Relaxed surfaces of GeSb4Te7 (P-3m1)

Miller indices refer to the conventional cell with roughly a = 4.3 Å, c = 24.6 Å. A slab's termination, or an adsorbate's site, needn't be the most stable one. Unless it was free, the lattice is the bulk crystal's, which may come from another functional.

A (0001) slab (2 Ge, 8 Sb and 14 Te atoms), relaxed in RPBE:
24
Lattice="4.1995 0 0 0 7.2737 0 0 0 37.3676" pbc="T T F"
Ge 0 7.14 3.463
Te 2.1 1.21 4.776
Te 0 4.763 4.804
Sb 2.1 5.968 6.699
Sb 0 2.312 7.187
Te 2.1 3.677 8.728
Te 0 7.145 8.652
Te 2.1 1.216 14.836
Te 0 4.854 14.836
Sb 0 2.431 16.603
Sb 2.1 6.068 16.605
Te 0 0 18.685
Te 2.1 3.637 18.683
Sb 2.1 1.205 20.764
Sb 0 4.843 20.762
Te 0 2.421 22.532
Te 2.1 6.057 22.532
Te 0 7.233 28.64
Te 2.1 3.765 28.715
Sb 2.1 1.325 30.18
Sb 0 4.942 30.668
Te 0 2.427 32.592
Te 2.1 6.148 32.564
Ge 2.1 3.771 33.905

A (0001) slab with H added as an adsorbate (4 Ge, 1 H, 16 Sb and 28 Te atoms), relaxed in RPBE with the first 42 atoms held:
49
Lattice="4.1995 7.2737 0 -4.1995 7.2737 0 0 0 37.3676" pbc="T T F"
Ge 0 7.14 2.213
Ge 0 14.413 2.213
Te -2.1 8.483 3.526
Te 2.1 8.483 3.526
Te 0 4.763 3.554
Te 0 12.036 3.554
Sb -2.1 5.968 5.449
Sb 2.1 5.968 5.449
Sb 0 2.312 5.937
Sb 0 9.586 5.937
Te 0 7.145 7.402
Te 0 14.419 7.402
Te -2.1 3.677 7.478
Te 2.1 3.677 7.478
Te 0 4.854 13.586
Te -2.1 8.49 13.586
Te 2.1 8.49 13.586
Te 0 12.127 13.586
Sb 0 2.431 15.353
Sb -2.1 6.068 15.355
Sb 2.1 6.068 15.355
Sb 0 9.705 15.353
Te 0 0 17.435
Te -2.1 3.637 17.433
Te 2.1 3.637 17.433
Te 0 7.274 17.435
Sb 0 4.843 19.512
Sb -2.1 8.479 19.514
Sb 2.1 8.479 19.514
Sb 0 12.117 19.512
Te 0 2.421 21.282
Te -2.1 6.057 21.282
Te 2.1 6.057 21.282
Te 0 9.694 21.282
Te 0 7.233 27.39
Te 0 14.507 27.39
Te -2.1 3.765 27.465
Te 2.1 3.765 27.465
Sb -2.1 8.598 28.93
Sb 2.1 8.598 28.93
Sb 0 4.942 29.418
Sb 0 12.216 29.418
Te 0.143 2.32 31.16
Te 2.091 6.148 31.306
Te -2.114 6.267 31.272
Te 0.071 9.737 31.343
H -1.311 3.496 32.575
Ge 2.113 3.708 32.552
Ge 1.467 11.525 32.947

A (0001) slab with H added as an adsorbate (4 Ge, 1 H, 16 Sb and 28 Te atoms, net moment 0.4 μB), relaxed in RPBE with the first 42 atoms held:
49
Lattice="4.1995 7.2737 0 -4.1995 7.2737 0 0 0 37.3676" pbc="T T F"
Ge 0 7.14 2.213
Ge 0 14.413 2.213
Te -2.1 8.483 3.526
Te 2.1 8.483 3.526
Te 0 4.763 3.554
Te 0 12.036 3.554
Sb -2.1 5.968 5.449
Sb 2.1 5.968 5.449
Sb 0 2.312 5.937
Sb 0 9.586 5.937
Te 0 7.145 7.402
Te 0 14.419 7.402
Te -2.1 3.677 7.478
Te 2.1 3.677 7.478
Te 0 4.854 13.586
Te -2.1 8.49 13.586
Te 2.1 8.49 13.586
Te 0 12.127 13.586
Sb 0 2.431 15.353
Sb -2.1 6.068 15.355
Sb 2.1 6.068 15.355
Sb 0 9.705 15.353
Te 0 0 17.435
Te -2.1 3.637 17.433
Te 2.1 3.637 17.433
Te 0 7.274 17.435
Sb 0 4.843 19.512
Sb -2.1 8.479 19.514
Sb 2.1 8.479 19.514
Sb 0 12.117 19.512
Te 0 2.421 21.282
Te -2.1 6.057 21.282
Te 2.1 6.057 21.282
Te 0 9.694 21.282
Te 0 7.233 27.39
Te 0 14.507 27.39
Te -2.1 3.765 27.465
Te 2.1 3.765 27.465
Sb -2.1 8.598 28.93
Sb 2.1 8.598 28.93
Sb 0 4.942 29.418
Sb 0 12.216 29.418
Te 0.039 2.42 31.309
Te 2.141 6.157 31.344
Te 0.031 9.738 31.331
Te -2.006 6.114 31.622
H -0.354 6.189 32.221
Ge 2.106 3.766 32.648
Ge -2.058 3.588 32.754

A (0001) slab (4 Ge, 16 Sb and 28 Te atoms), relaxed in RPBE with the first 42 atoms held:
48
Lattice="4.1995 7.2737 0 -4.1995 7.2737 0 0 0 37.3676" pbc="T T F"
Ge 0 7.14 2.213
Ge 0 14.413 2.213
Te -2.1 8.483 3.526
Te 2.1 8.483 3.526
Te 0 4.763 3.554
Te 0 12.036 3.554
Sb -2.1 5.968 5.449
Sb 2.1 5.968 5.449
Sb 0 2.312 5.937
Sb 0 9.586 5.937
Te 0 7.145 7.402
Te 0 14.419 7.402
Te -2.1 3.677 7.478
Te 2.1 3.677 7.478
Te 0 4.854 13.586
Te -2.1 8.49 13.586
Te 2.1 8.49 13.586
Te 0 12.127 13.586
Sb 0 2.431 15.353
Sb -2.1 6.068 15.355
Sb 2.1 6.068 15.355
Sb 0 9.705 15.353
Te 0 0 17.435
Te -2.1 3.637 17.433
Te 2.1 3.637 17.433
Te 0 7.274 17.435
Sb 0 4.843 19.512
Sb -2.1 8.479 19.514
Sb 2.1 8.479 19.514
Sb 0 12.117 19.512
Te 0 2.421 21.282
Te -2.1 6.057 21.282
Te 2.1 6.057 21.282
Te 0 9.694 21.282
Te 0 7.233 27.39
Te 0 14.507 27.39
Te -2.1 3.765 27.465
Te 2.1 3.765 27.465
Sb -2.1 8.598 28.93
Sb 2.1 8.598 28.93
Sb 0 4.942 29.418
Sb 0 12.216 29.418
Te 0 2.42 31.32
Te -2.1 6.16 31.315
Te 2.1 6.158 31.318
Te 0 9.694 31.32
Ge -2.1 3.774 32.61
Ge 2.1 3.771 32.612

A (0001) slab with O added as an adsorbate (4 Ge, 1 O, 16 Sb and 28 Te atoms), relaxed in RPBE with the first 42 atoms held:
49
Lattice="4.1995 7.2737 0 -4.1995 7.2737 0 0 0 37.3676" pbc="T T F"
Ge 0 7.14 2.213
Ge 0 14.413 2.213
Te -2.1 8.483 3.526
Te 2.1 8.483 3.526
Te 0 4.763 3.554
Te 0 12.036 3.554
Sb -2.1 5.968 5.449
Sb 2.1 5.968 5.449
Sb 0 2.312 5.937
Sb 0 9.586 5.937
Te 0 7.145 7.402
Te 0 14.419 7.402
Te -2.1 3.677 7.478
Te 2.1 3.677 7.478
Te 0 4.854 13.586
Te -2.1 8.49 13.586
Te 2.1 8.49 13.586
Te 0 12.127 13.586
Sb 0 2.431 15.353
Sb -2.1 6.068 15.355
Sb 2.1 6.068 15.355
Sb 0 9.705 15.353
Te 0 0 17.435
Te -2.1 3.637 17.433
Te 2.1 3.637 17.433
Te 0 7.274 17.435
Sb 0 4.843 19.512
Sb -2.1 8.479 19.514
Sb 2.1 8.479 19.514
Sb 0 12.117 19.512
Te 0 2.421 21.282
Te -2.1 6.057 21.282
Te 2.1 6.057 21.282
Te 0 9.694 21.282
Te 0 7.233 27.39
Te 0 14.507 27.39
Te -2.1 3.765 27.465
Te 2.1 3.765 27.465
Sb -2.1 8.598 28.93
Sb 2.1 8.598 28.93
Sb 0 4.942 29.418
Sb 0 12.216 29.418
Te 0.006 2.461 31.288
Te -2.1 6.136 31.334
Te -0.003 9.73 31.285
Te 2.1 6.249 31.399
Ge -2.1 3.753 32.626
O 2.109 4.958 32.942
Ge -2.096 10.421 33.132

A (0001) slab with O added as an adsorbate (4 Ge, 1 O, 16 Sb and 28 Te atoms), relaxed in RPBE with the first 42 atoms held:
49
Lattice="4.1995 7.2737 0 -4.1995 7.2737 0 0 0 37.3676" pbc="T T F"
Te -2.1 3.765 3.129
Te 2.1 3.765 3.129
Te 0 7.233 3.054
Te 0 14.507 3.054
Sb -2.1 8.598 4.594
Sb 2.1 8.598 4.594
Sb 0 4.942 5.082
Sb 0 12.216 5.082
Ge 0 7.14 15.245
Ge 0 14.413 15.245
Te 0 4.763 16.585
Te -2.1 8.483 16.558
Te 2.1 8.483 16.558
Te 0 12.036 16.585
Sb -2.1 5.968 18.481
Sb 2.1 5.968 18.481
Sb 0 2.312 18.969
Sb 0 9.586 18.969
Te 0 7.145 20.434
Te 0 14.419 20.434
Te -2.1 3.677 20.509
Te 2.1 3.677 20.509
Te 0 4.854 26.618
Te -2.1 8.49 26.617
Te 2.1 8.49 26.617
Te 0 12.127 26.618
Sb 0 2.431 28.385
Sb -2.1 6.068 28.387
Sb 2.1 6.068 28.387
Sb 0 9.705 28.385
Te 0 0 30.466
Te -2.1 3.637 30.464
Te 2.1 3.637 30.464
Te 0 7.274 30.466
Sb 0 4.843 32.544
Sb -2.1 8.479 32.546
Sb 2.1 8.479 32.546
Sb 0 12.117 32.544
Te 0 2.421 34.313
Te -2.1 6.057 34.313
Te 2.1 6.057 34.313
Te 0 9.694 34.313
Te 0 9.606 6.571
Te -0.001 2.39 6.888
Te -2.109 6.223 6.881
Te 2.109 6.224 6.88
Ge -1.56 4.029 8.67
Ge 1.564 4.028 8.666
O 0.003 4.651 9.432

A (0001) slab with O added as an adsorbate (4 Ge, 1 O, 16 Sb and 28 Te atoms), relaxed in RPBE with the first 42 atoms held:
49
Lattice="4.1995 7.2737 0 -4.1995 7.2737 0 0 0 37.3676" pbc="T T F"
Ge 0 7.14 2.213
Ge 0 14.413 2.213
Te -2.1 8.483 3.526
Te 2.1 8.483 3.526
Te 0 4.763 3.554
Te 0 12.036 3.554
Sb -2.1 5.968 5.449
Sb 2.1 5.968 5.449
Sb 0 2.312 5.937
Sb 0 9.586 5.937
Te 0 7.145 7.402
Te 0 14.419 7.402
Te -2.1 3.677 7.478
Te 2.1 3.677 7.478
Te 0 4.854 13.586
Te -2.1 8.49 13.586
Te 2.1 8.49 13.586
Te 0 12.127 13.586
Sb 0 2.431 15.353
Sb -2.1 6.068 15.355
Sb 2.1 6.068 15.355
Sb 0 9.705 15.353
Te 0 0 17.435
Te -2.1 3.637 17.433
Te 2.1 3.637 17.433
Te 0 7.274 17.435
Sb 0 4.843 19.512
Sb -2.1 8.479 19.514
Sb 2.1 8.479 19.514
Sb 0 12.117 19.512
Te 0 2.421 21.282
Te -2.1 6.057 21.282
Te 2.1 6.057 21.282
Te 0 9.694 21.282
Te 0 7.233 27.39
Te 0 14.507 27.39
Te -2.1 3.765 27.465
Te 2.1 3.765 27.465
Sb -2.1 8.598 28.93
Sb 2.1 8.598 28.93
Sb 0 4.942 29.418
Sb 0 12.216 29.418
O 0.002 2.863 30.314
Te -2.074 6.127 31.379
Te 2.074 6.129 31.378
Te 0.001 9.789 31.485
Te 0.003 2.575 32.275
Ge -1.86 11.276 33.027
Ge 1.863 11.276 33.027

A (0001) slab with CO added as an adsorbate (1 C, 4 Ge, 1 O, 16 Sb and 28 Te atoms), relaxed in RPBE with the first 42 atoms held:
50
Lattice="4.1995 7.2737 0 -4.1995 7.2737 0 0 0 37.3676" pbc="T T F"
Te -2.1 3.765 3.129
Te 2.1 3.765 3.129
Te 0 7.233 3.054
Te 0 14.507 3.054
Sb -2.1 8.598 4.594
Sb 2.1 8.598 4.594
Sb 0 4.942 5.082
Sb 0 12.216 5.082
Ge 0 7.14 15.245
Ge 0 14.413 15.245
Te 0 4.763 16.585
Te -2.1 8.483 16.558
Te 2.1 8.483 16.558
Te 0 12.036 16.585
Sb -2.1 5.968 18.481
Sb 2.1 5.968 18.481
Sb 0 2.312 18.969
Sb 0 9.586 18.969
Te 0 7.145 20.434
Te 0 14.419 20.434
Te -2.1 3.677 20.509
Te 2.1 3.677 20.509
Te 0 4.854 26.618
Te -2.1 8.49 26.617
Te 2.1 8.49 26.617
Te 0 12.127 26.618
Sb 0 2.431 28.385
Sb -2.1 6.068 28.387
Sb 2.1 6.068 28.387
Sb 0 9.705 28.385
Te 0 0 30.466
Te -2.1 3.637 30.464
Te 2.1 3.637 30.464
Te 0 7.274 30.466
Sb 0 4.843 32.544
Sb -2.1 8.479 32.546
Sb 2.1 8.479 32.546
Sb 0 12.117 32.544
Te 0 2.421 34.313
Te -2.1 6.057 34.313
Te 2.1 6.057 34.313
Te 0 9.694 34.313
Te -0.001 2.422 6.997
Te -2.101 6.158 6.985
Te 2.101 6.159 6.984
Te -0.001 9.684 6.963
Ge -2.115 3.768 8.264
Ge 2.113 3.769 8.262
C 0.027 5.294 10.679
O 0.105 5.65 11.76

A (0001) slab with N added as an adsorbate (4 Ge, 1 N, 16 Sb and 28 Te atoms, net moment 0.5 μB), relaxed in RPBE with the first 42 atoms held:
49
Lattice="4.1995 7.2737 0 -4.1995 7.2737 0 0 0 37.3676" pbc="T T F"
Ge 0 7.14 2.213
Ge 0 14.413 2.213
Te -2.1 8.483 3.526
Te 2.1 8.483 3.526
Te 0 4.763 3.554
Te 0 12.036 3.554
Sb -2.1 5.968 5.449
Sb 2.1 5.968 5.449
Sb 0 2.312 5.937
Sb 0 9.586 5.937
Te 0 7.145 7.402
Te 0 14.419 7.402
Te -2.1 3.677 7.478
Te 2.1 3.677 7.478
Te 0 4.854 13.586
Te -2.1 8.49 13.586
Te 2.1 8.49 13.586
Te 0 12.127 13.586
Sb 0 2.431 15.353
Sb -2.1 6.068 15.355
Sb 2.1 6.068 15.355
Sb 0 9.705 15.353
Te 0 0 17.435
Te -2.1 3.637 17.433
Te 2.1 3.637 17.433
Te 0 7.274 17.435
Sb 0 4.843 19.512
Sb -2.1 8.479 19.514
Sb 2.1 8.479 19.514
Sb 0 12.117 19.512
Te 0 2.421 21.282
Te -2.1 6.057 21.282
Te 2.1 6.057 21.282
Te 0 9.694 21.282
Te 0 7.233 27.39
Te 0 14.507 27.39
Te -2.1 3.765 27.465
Te 2.1 3.765 27.465
Sb -2.1 8.598 28.93
Sb 2.1 8.598 28.93
Sb 0 4.942 29.418
Sb 0 12.216 29.418
Te -0.009 2.42 31.22
Te 0.023 9.681 31.216
Te -2.1 6.113 31.328
Te 2.099 6.239 31.464
Ge -2.097 3.69 32.577
N 2.132 4.928 32.912
Ge -2.093 10.429 33.218

A (0001) slab with N added as an adsorbate (4 Ge, 1 N, 16 Sb and 28 Te atoms), relaxed in RPBE with the first 42 atoms held:
49
Lattice="4.1995 7.2737 0 -4.1995 7.2737 0 0 0 37.3676" pbc="T T F"
Ge 0 7.14 2.213
Ge 0 14.413 2.213
Te -2.1 8.483 3.526
Te 2.1 8.483 3.526
Te 0 4.763 3.554
Te 0 12.036 3.554
Sb -2.1 5.968 5.449
Sb 2.1 5.968 5.449
Sb 0 2.312 5.937
Sb 0 9.586 5.937
Te 0 7.145 7.402
Te 0 14.419 7.402
Te -2.1 3.677 7.478
Te 2.1 3.677 7.478
Te 0 4.854 13.586
Te -2.1 8.49 13.586
Te 2.1 8.49 13.586
Te 0 12.127 13.586
Sb 0 2.431 15.353
Sb -2.1 6.068 15.355
Sb 2.1 6.068 15.355
Sb 0 9.705 15.353
Te 0 0 17.435
Te -2.1 3.637 17.433
Te 2.1 3.637 17.433
Te 0 7.274 17.435
Sb 0 4.843 19.512
Sb -2.1 8.479 19.514
Sb 2.1 8.479 19.514
Sb 0 12.117 19.512
Te 0 2.421 21.282
Te -2.1 6.057 21.282
Te 2.1 6.057 21.282
Te 0 9.694 21.282
Te 0 7.233 27.39
Te 0 14.507 27.39
Te -2.1 3.765 27.465
Te 2.1 3.765 27.465
Sb -2.1 8.598 28.93
Sb 2.1 8.598 28.93
Sb 0 4.942 29.418
Sb 0 12.216 29.418
Te 2.124 6.398 31.234
Te -1.998 6.144 31.302
Te -0.19 9.791 31.259
Te -0.129 2.103 31.406
N 0.69 3.704 32.493
Ge -1.688 11.419 32.925
Ge -1.171 4.052 33.03

A (0001) slab with N added as an adsorbate (4 Ge, 1 N, 16 Sb and 28 Te atoms), relaxed in RPBE with the first 42 atoms held:
49
Lattice="4.1995 7.2737 0 -4.1995 7.2737 0 0 0 37.3676" pbc="T T F"
Ge 0 7.14 2.213
Ge 0 14.413 2.213
Te -2.1 8.483 3.526
Te 2.1 8.483 3.526
Te 0 4.763 3.554
Te 0 12.036 3.554
Sb -2.1 5.968 5.449
Sb 2.1 5.968 5.449
Sb 0 2.312 5.937
Sb 0 9.586 5.937
Te 0 7.145 7.402
Te 0 14.419 7.402
Te -2.1 3.677 7.478
Te 2.1 3.677 7.478
Te 0 4.854 13.586
Te -2.1 8.49 13.586
Te 2.1 8.49 13.586
Te 0 12.127 13.586
Sb 0 2.431 15.353
Sb -2.1 6.068 15.355
Sb 2.1 6.068 15.355
Sb 0 9.705 15.353
Te 0 0 17.435
Te -2.1 3.637 17.433
Te 2.1 3.637 17.433
Te 0 7.274 17.435
Sb 0 4.843 19.512
Sb -2.1 8.479 19.514
Sb 2.1 8.479 19.514
Sb 0 12.117 19.512
Te 0 2.421 21.282
Te -2.1 6.057 21.282
Te 2.1 6.057 21.282
Te 0 9.694 21.282
Te 0 7.233 27.39
Te 0 14.507 27.39
Te -2.1 3.765 27.465
Te 2.1 3.765 27.465
Sb -2.1 8.598 28.93
Sb 2.1 8.598 28.93
Sb 0 4.942 29.418
Sb 0 12.216 29.418
N 1.22 6.268 30.565
Te -2.152 6.165 31.329
Te 0.1 9.655 31.3
Te 0.085 2.509 31.452
Te 2.47 5.982 32.079
Ge -2.093 3.793 32.674
Ge -1.946 10.637 32.968

A (0001) slab (2 Ge, 8 Sb and 14 Te atoms), relaxed in RPBE:
24
Lattice="4.2703 0 0 0 7.3965 0 0 0 38.3349" pbc="T T F"
Ge 0 7.216 4.55
Te 2.135 1.149 5.854
Te 0 4.839 5.876
Sb 2.135 6.031 7.761
Sb 0 2.302 8.223
Te 2.135 3.668 9.74
Te 0 7.244 9.67
Te 2.135 1.236 15.375
Te 0 4.934 15.374
Sb 0 2.473 17.116
Sb 2.135 6.172 17.113
Te 0 0 19.166
Te 2.135 3.698 19.168
Sb 2.135 1.226 21.219
Sb 0 4.923 21.222
Te 0 2.462 22.96
Te 2.135 6.161 22.961
Te 0 0.03 28.595
Te 2.135 3.851 28.665
Sb 2.135 1.396 30.112
Sb 0 5.064 30.574
Te 0 2.55 32.481
Te 2.135 6.256 32.458
Ge 2.135 3.879 33.785

A (0001) slab with H added as an adsorbate (4 Ge, 1 H, 16 Sb and 28 Te atoms, net moment 0.2 μB), relaxed in RPBE with the first 42 atoms held:
49
Lattice="4.2703 7.3965 0 -4.2703 7.3965 0 0 0 38.3349" pbc="T T F"
Ge 0 7.216 3.3
Ge 0 14.612 3.3
Te 0 4.839 4.626
Te -2.135 8.545 4.604
Te 2.135 8.545 4.604
Te 0 12.235 4.626
Sb -2.135 6.031 6.511
Sb 2.135 6.031 6.511
Sb 0 2.302 6.973
Sb 0 9.699 6.973
Te 0 7.244 8.42
Te 0 14.64 8.42
Te -2.135 11.064 8.49
Te 2.135 11.064 8.49
Te 0 4.934 14.124
Te -2.135 8.633 14.125
Te 2.135 8.633 14.125
Te 0 12.331 14.124
Sb 0 2.473 15.866
Sb -2.135 6.172 15.863
Sb 2.135 6.172 15.863
Sb 0 9.869 15.866
Te 0 0 17.916
Te -2.135 3.698 17.918
Te 2.135 3.698 17.918
Te 0 7.396 17.916
Sb 0 4.923 19.972
Sb -2.135 8.622 19.969
Sb 2.135 8.622 19.969
Sb 0 12.319 19.972
Te 0 2.462 21.71
Te -2.135 6.161 21.711
Te 2.135 6.161 21.711
Te 0 9.858 21.71
Te 0 0.03 27.345
Te 0 7.427 27.345
Te -2.135 3.851 27.415
Te 2.135 3.851 27.415
Sb -2.135 8.792 28.862
Sb 2.135 8.792 28.862
Sb 0 5.064 29.324
Sb 0 12.46 29.324
Te 0.04 2.541 31.201
Te 2.186 6.263 31.221
Te 0.035 9.971 31.211
Te -2.029 6.222 31.546
H -0.402 6.333 32.146
Ge 2.159 3.867 32.516
Ge -2.099 3.667 32.638

A (0001) slab (4 Ge, 16 Sb and 28 Te atoms), relaxed in RPBE with the first 42 atoms held:
48
Lattice="4.2703 7.3965 0 -4.2703 7.3965 0 0 0 38.3349" pbc="T T F"
Ge 0 7.216 3.3
Ge 0 14.612 3.3
Te 0 4.839 4.626
Te -2.135 8.545 4.604
Te 2.135 8.545 4.604
Te 0 12.235 4.626
Sb -2.135 6.031 6.511
Sb 2.135 6.031 6.511
Sb 0 2.302 6.973
Sb 0 9.699 6.973
Te 0 7.244 8.42
Te 0 14.64 8.42
Te -2.135 11.064 8.49
Te 2.135 11.064 8.49
Te 0 4.934 14.124
Te -2.135 8.633 14.125
Te 2.135 8.633 14.125
Te 0 12.331 14.124
Sb 0 2.473 15.866
Sb -2.135 6.172 15.863
Sb 2.135 6.172 15.863
Sb 0 9.869 15.866
Te 0 0 17.916
Te -2.135 3.698 17.918
Te 2.135 3.698 17.918
Te 0 7.396 17.916
Sb 0 4.923 19.972
Sb -2.135 8.622 19.969
Sb 2.135 8.622 19.969
Sb 0 12.319 19.972
Te 0 2.462 21.71
Te -2.135 6.161 21.711
Te 2.135 6.161 21.711
Te 0 9.858 21.71
Te 0 0.03 27.345
Te 0 7.427 27.345
Te -2.135 3.851 27.415
Te 2.135 3.851 27.415
Sb -2.135 8.792 28.862
Sb 2.135 8.792 28.862
Sb 0 5.064 29.324
Sb 0 12.46 29.324
Te 0.002 2.539 31.213
Te -2.135 6.267 31.216
Te 2.135 6.267 31.207
Te -0.002 9.936 31.213
Ge -2.135 3.875 32.496
Ge 2.135 3.888 32.495

A (10-13) slab (6 Ge, 24 Sb and 42 Te atoms), relaxed in RPBE with the first 26 atoms held:
72
Lattice="8.5407 0 0 2.1352 26.4902 0 0 0 24.3547" pbc="T T F"
Ge 4.27 24.941 10.498
Ge 8.541 24.941 10.498
Te 2.135 22.887 10.908
Te 6.406 22.887 10.908
Sb 4.27 20.536 11.181
Sb 8.541 20.536 11.181
Te 4.27 15.341 11.501
Te 8.541 15.341 11.501
Te 2.135 18.454 11.579
Te 6.406 18.454 11.579
Sb 2.135 13.254 11.896
Sb 6.406 13.254 11.896
Te 4.27 10.922 12.177
Te 8.541 10.922 12.177
Sb 2.135 8.589 12.459
Sb 6.406 8.589 12.459
Te 2.135 3.389 12.776
Te 6.406 3.389 12.776
Te 4.27 6.503 12.854
Te 8.541 6.503 12.854
Sb 4.27 1.308 13.173
Sb 8.541 1.308 13.173
Te 4.27 25.447 13.447
Te 8.541 25.447 13.447
Ge 2.135 23.392 13.856
Ge 6.406 23.392 13.856
Ge 10.667 26.402 7.415
Te 4.261 24.629 7.607
Te 8.55 24.676 7.598
Te 2.133 16.962 7.902
Te 6.398 16.974 7.93
Te 4.24 20.191 8.014
Sb 6.412 22.045 8.048
Sb 2.171 22.451 7.994
Te 8.584 20.098 8.212
Sb 4.272 15.099 8.57
Sb 8.532 15.105 8.57
Te 2.132 12.537 8.836
Te 6.403 12.538 8.838
Te 4.276 4.949 9.136
Te 8.543 4.942 9.128
Sb 4.268 10.351 9.168
Sb 8.54 10.351 9.169
Te 2.133 8.199 9.511
Te 6.404 8.2 9.511
Sb 2.142 3.122 9.823
Sb 6.405 3.125 9.819
Te 8.552 0.476 10.161
Te 4.27 0.465 10.296
Te 4.271 21.378 14.059
Te 8.529 21.367 14.194
Sb 2.136 18.719 14.536
Sb 6.398 18.722 14.531
Te 2.137 13.644 14.844
Te 6.407 13.645 14.844
Sb 4.273 11.493 15.187
Sb 8.541 11.493 15.186
Te 4.265 16.894 15.219
Te 8.539 16.902 15.226
Te 2.137 9.305 15.517
Te 6.408 9.306 15.519
Sb 4.269 6.744 15.784
Sb 8.549 6.738 15.784
Te 8.497 1.745 16.143
Te 4.301 1.653 16.341
Sb 4.264 26.289 16.307
Te 2.143 4.87 16.425
Sb 8.505 25.883 16.36
Te 6.408 4.882 16.453
Te 6.415 23.705 16.748
Te 2.126 23.658 16.757
Ge 8.549 21.932 16.94

A (10-13) slab (6 Ge, 24 Sb and 42 Te atoms), relaxed in RPBE with the first 47 atoms held:
72
Lattice="8.5407 0 0 2.1352 26.4902 0 0 0 24.3547" pbc="T T F"
Ge 10.667 26.402 6.165
Te 8.55 24.676 6.348
Te 4.261 24.629 6.357
Te 2.133 16.962 6.652
Te 6.398 16.974 6.68
Sb 2.171 22.451 6.744
Te 4.24 20.191 6.764
Sb 6.412 22.045 6.798
Te 8.584 20.098 6.962
Sb 4.272 15.099 7.32
Sb 8.532 15.105 7.32
Te 2.132 12.537 7.586
Te 6.403 12.538 7.588
Te 4.276 4.949 7.886
Te 8.543 4.942 7.878
Sb 4.268 10.351 7.918
Sb 8.54 10.351 7.919
Te 2.133 8.199 8.261
Te 6.404 8.2 8.261
Sb 2.142 3.122 8.573
Sb 6.405 3.125 8.569
Te 8.552 0.476 8.911
Te 4.27 0.465 9.046
Ge 4.27 24.941 9.248
Ge 8.541 24.941 9.248
Te 2.135 22.887 9.658
Te 6.406 22.887 9.658
Sb 4.27 20.536 9.931
Sb 8.541 20.536 9.931
Te 4.27 15.341 10.251
Te 8.541 15.341 10.251
Te 2.135 18.454 10.329
Te 6.406 18.454 10.329
Sb 2.135 13.254 10.646
Sb 6.406 13.254 10.646
Te 4.27 10.922 10.927
Te 8.541 10.922 10.927
Sb 2.135 8.589 11.209
Sb 6.406 8.589 11.209
Te 2.135 3.389 11.526
Te 6.406 3.389 11.526
Te 4.27 6.503 11.604
Te 8.541 6.503 11.604
Sb 4.27 1.308 11.923
Sb 8.541 1.308 11.923
Te 4.27 25.447 12.197
Te 8.541 25.447 12.197
Te 4.263 21.227 12.905
Ge 6.365 23.151 12.918
Ge 2.167 23.192 12.963
Te 8.538 21.233 13.076
Sb 2.132 18.575 13.297
Sb 6.402 18.584 13.292
Te 2.137 13.628 13.604
Te 6.407 13.627 13.605
Sb 4.274 11.473 13.94
Sb 8.542 11.473 13.938
Te 4.268 16.733 13.903
Te 8.537 16.735 13.908
Te 2.138 9.293 14.274
Te 6.409 9.295 14.275
Sb 4.271 6.734 14.535
Sb 8.55 6.728 14.535
Te 8.497 1.737 14.903
Sb 4.252 26.254 15.036
Te 4.298 1.632 15.113
Sb 8.485 25.918 15.093
Te 2.144 4.861 15.18
Te 6.408 4.87 15.203
Te 2.132 23.617 15.739
Te 6.412 23.684 15.696
Ge 8.539 21.905 15.822

A (10-13) slab with H added as an adsorbate (6 Ge, 1 H, 24 Sb and 42 Te atoms), relaxed in RPBE with the first 47 atoms held:
73
Lattice="8.5407 0 0 2.1352 26.4902 0 0 0 24.3547" pbc="T T F"
Ge 10.667 26.402 6.165
Te 8.55 24.676 6.348
Te 4.261 24.629 6.357
Te 2.133 16.962 6.652
Te 6.398 16.974 6.68
Sb 2.171 22.451 6.744
Te 4.24 20.191 6.764
Sb 6.412 22.045 6.798
Te 8.584 20.098 6.962
Sb 4.272 15.099 7.32
Sb 8.532 15.105 7.32
Te 2.132 12.537 7.586
Te 6.403 12.538 7.588
Te 4.276 4.949 7.886
Te 8.543 4.942 7.878
Sb 4.268 10.351 7.918
Sb 8.54 10.351 7.919
Te 2.133 8.199 8.261
Te 6.404 8.2 8.261
Sb 2.142 3.122 8.573
Sb 6.405 3.125 8.569
Te 8.552 0.476 8.911
Te 4.27 0.465 9.046
Ge 4.27 24.941 9.248
Ge 8.541 24.941 9.248
Te 2.135 22.887 9.658
Te 6.406 22.887 9.658
Sb 4.27 20.536 9.931
Sb 8.541 20.536 9.931
Te 4.27 15.341 10.251
Te 8.541 15.341 10.251
Te 2.135 18.454 10.329
Te 6.406 18.454 10.329
Sb 2.135 13.254 10.646
Sb 6.406 13.254 10.646
Te 4.27 10.922 10.927
Te 8.541 10.922 10.927
Sb 2.135 8.589 11.209
Sb 6.406 8.589 11.209
Te 2.135 3.389 11.526
Te 6.406 3.389 11.526
Te 4.27 6.503 11.604
Te 8.541 6.503 11.604
Sb 4.27 1.308 11.923
Sb 8.541 1.308 11.923
Te 4.27 25.447 12.197
Te 8.541 25.447 12.197
Te 4.266 21.23 12.901
Ge 6.364 23.15 12.911
Ge 2.17 23.191 12.953
Te 8.539 21.239 13.063
Sb 2.13 18.619 13.307
Sb 6.402 18.627 13.303
Te 2.132 13.659 13.608
Te 6.399 13.662 13.65
Sb 4.315 11.559 13.947
Sb 8.499 11.58 13.946
Te 4.268 16.82 14.012
Te 8.54 16.812 14.003
Te 2.129 9.266 14.321
Te 6.405 9.352 14.283
Sb 4.155 6.944 14.494
Sb 8.657 6.925 14.496
Te 8.524 1.674 14.916
Sb 4.268 26.192 15.045
Te 4.295 1.576 15.138
Te 6.395 4.851 15.127
Sb 8.496 25.88 15.101
Te 2.141 5.01 15.223
Te 2.137 23.579 15.737
Te 6.415 23.649 15.696
Ge 8.544 21.87 15.819
H 6.403 5.452 16.702
